Relaxed surfaces of Tl3MnO4 (P63)

Miller indices refer to the conventional cell with roughly a = 8.8 Å, c = 5.4 Å. A slab's termination, or an adsorbate's site, needn't be the most stable one. Unless it was free, the lattice is the bulk crystal's, which may come from another functional.

A (10-10) slab (4 Mn, 16 O and 12 Tl atoms, net moment 8 μB), relaxed in r2SCAN+U:
32
Lattice="5.184 0 0 0 8.642 0 0 0 28.1075" pbc="T T F"
Tl 5.15 6.03 7.381
O 2.969 4.969 7.67
Tl 5.136 2.059 8.658
O 0.677 4.434 9.095
Mn 2.418 4.422 9.138
Tl 2.573 7.849 9.338
O 2.905 2.853 9.532
O 0.243 7.569 10.342
O 2.832 5.505 10.373
O 0.313 1.6 11.163
Tl 5.172 5.208 11.402
Mn 4.992 0.04 11.538
O 3.268 0.06 11.584
Tl 2.574 2.452 12.01
O 0.319 8.194 13.066
Tl 2.598 7.107 13.428
Tl 0.005 1.539 14.698
O 2.911 0.454 15.061
Tl 5.165 6.194 16.119
O 0.675 8.587 16.544
Mn 2.4 8.607 16.589
Tl 2.58 3.439 16.728
O 2.905 7.046 16.964
O 2.834 1.079 17.786
O 0.24 3.143 17.758
O 0.311 5.795 18.599
Tl 5.164 0.798 18.789
O 3.269 4.213 19.036
Mn 5.009 4.226 18.994
Tl 2.543 6.589 19.47
O 0.378 3.681 20.462
Tl 2.556 2.616 20.749

A (25-70) slab (18 Mn, 72 O and 54 Tl atoms, net moment 36 μB), relaxed in r2SCAN+U:
144
Lattice="5.184 0 0 0 53.9692 0 0 0 27.906" pbc="T T F"
Tl 2.564 44.481 7.472
O 2.971 50.197 7.599
Tl 5.151 47.159 7.721
Tl 5.137 51.324 7.668
Tl 2.564 21.644 8.344
O 2.974 27.36 8.414
O 0.384 43.879 8.387
Tl 5.137 28.494 8.481
Tl 5.151 24.327 8.57
O 2.84 47.596 8.689
Mn 2.413 49.229 8.827
O 0.673 49.3 8.82
O 0.383 21.05 9.263
O 2.842 24.772 9.536
O 0.676 26.478 9.646
Mn 2.415 26.408 9.653
O 3.28 44.434 9.811
Mn 5.02 44.459 9.843
Tl 0.008 5.511 10.03
O 0.25 46.092 10.031
Tl 2.581 52.404 10.113
Tl 5.124 1.308 10.233
O 2.981 4.471 10.164
O 2.861 49.846 10.338
O 3.279 21.616 10.683
Mn 5.019 21.642 10.714
O 0.249 23.276 10.889
Tl 2.581 29.602 10.917
Tl 5.179 36.759 11.033
Tl 2.59 46.555 11.02
O 0.269 51.85 11.006
Tl 5.121 32.525 11.072
O 2.97 35.708 11.111
Tl 2.558 42.394 11.098
O 0.673 3.467 11.233
O 2.865 27.043 11.157
O 0.327 43.563 11.188
O 2.955 1.904 11.347
Tl 0.01 49.285 11.272
Mn 2.404 3.497 11.38
O 0.273 29.05 11.812
Tl 2.589 23.751 11.872
Tl 2.56 19.589 11.99
Tl 0.014 13.846 12.083
O 0.327 20.756 12.067
Tl 0.01 26.486 12.096
O 0.659 34.661 12.137
Tl 2.543 6.785 12.215
Tl 5.105 9.652 12.229
O 3.004 12.782 12.205
O 2.936 33.089 12.18
Mn 2.39 34.681 12.281
O 0.332 0.22 12.525
O 3.286 52.589 12.5
Mn 5.011 52.583 12.466
O 2.697 4.214 12.894
O 0.107 6.173 12.949
O 0.684 11.79 13.266
O 3.284 29.779 13.301
Mn 5.009 29.781 13.271
O 0.322 31.389 13.339
Tl 2.541 37.916 13.299
O 2.931 43.744 13.273
Tl 0.008 44.94 13.288
O 2.975 10.23 13.415
Mn 2.412 11.82 13.424
Tl 5.157 40.722 13.436
Tl 2.57 0.766 13.6
Tl 5.144 3.618 13.632
O 2.687 35.326 13.827
Tl 2.602 50.499 13.784
O 0.343 51.697 13.798
O 0.096 37.303 14.02
O 2.931 20.963 14.151
Tl 0.01 22.157 14.152
Tl 2.551 15.107 14.288
Tl 5.158 17.936 14.349
Tl 2.564 31.916 14.423
Mn 5.006 6.915 14.453
O 0.385 8.505 14.45
Tl 5.133 34.712 14.549
O 2.916 41.244 14.523
O 3.278 6.947 14.61
Tl 2.6 27.701 14.603
O 0.339 28.898 14.606
O 0.692 42.851 14.571
Mn 2.416 42.85 14.602
O 2.697 12.549 14.935
O 0.105 14.506 15.023
O 2.922 18.476 15.429
O 0.693 20.078 15.454
Mn 2.418 20.082 15.487
Tl 2.512 9.085 15.639
Mn 4.983 37.945 15.568
O 0.412 5.964 15.68
Tl 5.133 11.927 15.662
O 3.251 37.964 15.711
O 0.344 39.537 15.673
Tl 2.609 4.904 15.814
Tl 2.602 46.138 15.803
O 2.922 51.872 15.886
Tl 5.153 53.041 15.973
O 2.864 43.571 16.066
Tl 5.182 48.875 16.052
Mn 4.994 15.2 16.547
O 0.358 16.794 16.602
O 3.262 15.226 16.692
Tl 2.601 23.383 16.661
O 2.919 29.1 16.691
O 0.378 36.916 16.736
O 0.273 45.573 16.738
Tl 5.15 30.269 16.769
Tl 2.588 35.866 16.813
Tl 2.529 40.096 16.783
O 2.861 20.82 16.944
Tl 5.181 26.11 16.887
Tl 5.173 43.012 16.957
O 2.843 49.34 17.04
Mn 2.429 50.973 17.229
O 0.689 50.999 17.259
O 0.269 22.826 17.599
Tl 2.531 17.378 17.714
O 0.387 14.211 17.751
Tl 5.172 20.269 17.84
Tl 2.597 13.166 17.865
O 2.843 26.582 17.874
Mn 2.427 28.216 18.045
O 0.688 28.241 18.076
Mn 5.007 46.195 18.247
O 3.268 46.125 18.253
O 0.251 47.83 18.378
O 2.976 51.551 18.687
O 3.265 23.386 19.112
Mn 5.005 23.456 19.105
O 0.249 25.09 19.227
Tl 2.559 48.268 19.348
Tl 2.545 44.1 19.402
O 2.975 28.812 19.495
O 0.381 45.232 19.478
Tl 5.157 50.946 19.598
Tl 2.559 25.536 20.193
Tl 2.544 21.369 20.276
O 0.378 22.498 20.341
Tl 5.155 28.218 20.416

A (11-20) slab (6 Mn, 24 O and 18 Tl atoms, net moment 12 μB), relaxed in r2SCAN+U:
48
Lattice="5.184 0 0 0 14.9684 0 0 0 27.8261" pbc="T T F"
Tl 2.556 13.121 7.307
Tl 5.141 0.722 8.136
O 0.372 12.337 8.067
O 2.962 3.724 8.666
Tl 5.128 4.812 8.976
O 2.834 0.949 9.178
O 3.27 12.572 9.578
Mn 5.01 12.586 9.615
Mn 2.403 2.515 9.657
O 0.663 2.583 9.659
O 0.241 14.138 10.156
Tl 2.556 10.301 10.408
O 0.313 11.415 10.732
Tl 2.581 14.385 11.218
O 2.846 2.798 11.266
Tl 2.573 5.348 11.592
Tl 5.181 2.046 12.049
O 0.251 4.618 12.342
Tl 5.161 8.12 12.358
O 2.91 11.157 12.818
Tl 0 12.31 13.083
O 2.893 8.437 13.474
Mn 4.99 4.988 13.932
O 0.674 9.99 13.882
Mn 2.4 9.986 13.912
O 3.263 4.983 13.964
O 0.299 6.536 14.372
Tl 2.59 2.662 14.76
O 0.317 3.816 15.024
Tl 2.568 6.854 15.489
O 2.845 10.359 15.501
Tl 2.593 12.932 15.797
Tl 5.168 9.634 16.257
Tl 5.175 0.589 16.626
O 0.257 12.182 16.582
O 2.907 3.558 17.111
Tl 5.149 4.671 17.436
O 2.835 0.834 17.688
Mn 2.42 2.387 18.227
O 3.259 12.395 18.189
Mn 4.998 12.464 18.191
O 0.68 2.4 18.265
O 0.245 14.031 18.67
Tl 2.541 10.169 18.88
O 0.374 11.256 19.182
Tl 2.551 14.257 19.713
O 2.967 2.634 19.775
Tl 5.15 1.851 20.537

A (12-30) slab (8 Mn, 32 O and 24 Tl atoms, net moment 16 μB), relaxed in r2SCAN+U:
64
Lattice="5.184 0 0 0 22.8646 0 0 0 26.7979" pbc="T T F"
Tl 2.562 21.487 7.233
Tl 5.148 1.292 7.58
O 2.97 4.332 7.555
Tl 5.135 5.459 7.667
O 0.379 20.856 8.124
O 2.84 1.698 8.564
O 0.672 3.396 8.748
Mn 2.412 3.327 8.752
O 3.276 21.358 9.569
Mn 5.016 21.382 9.602
O 0.247 0.141 9.851
Tl 2.578 6.462 10.15
O 2.861 3.897 10.281
Tl 5.119 9.374 10.426
Tl 5.183 13.604 10.529
O 2.972 12.56 10.588
Tl 2.556 19.271 10.781
Tl 2.587 0.573 10.852
O 0.323 20.433 10.912
O 0.27 5.873 11.023
Tl 0.007 3.299 11.196
O 2.944 9.904 11.564
O 0.661 11.47 11.563
Mn 2.391 11.489 11.718
O 3.283 6.544 12.542
Mn 5.007 6.544 12.511
O 0.326 8.146 12.643
Tl 2.539 14.695 12.821
O 2.926 20.534 13.006
Tl 5.152 17.506 13.055
Tl 0.005 21.728 13.064
O 2.676 12.083 13.286
O 0.083 14.05 13.51
Tl 2.597 4.408 13.749
O 0.338 5.604 13.807
Tl 2.562 8.632 13.75
Tl 5.131 11.438 13.975
O 2.916 17.989 14.163
O 0.689 19.59 14.269
Mn 2.413 19.591 14.301
Mn 4.982 14.642 15.078
O 3.252 14.662 15.233
O 0.351 16.227 15.236
Tl 2.598 22.834 15.618
O 2.86 20.259 15.789
O 2.917 5.701 15.902
Tl 5.18 2.696 15.962
Tl 5.149 6.864 16.032
O 0.378 13.569 16.207
Tl 2.591 12.528 16.268
Tl 2.525 16.754 16.376
O 0.268 22.236 16.531
Tl 5.169 19.67 16.661
O 2.84 3.128 16.963
O 0.685 4.776 17.244
Mn 2.425 4.753 17.212
O 3.264 22.736 18.066
Mn 5.003 22.805 18.061
O 0.248 1.569 18.248
O 2.971 5.278 18.69
Tl 2.542 20.673 19.146
Tl 2.556 1.977 19.233
O 0.377 21.8 19.257
Tl 5.155 4.647 19.58
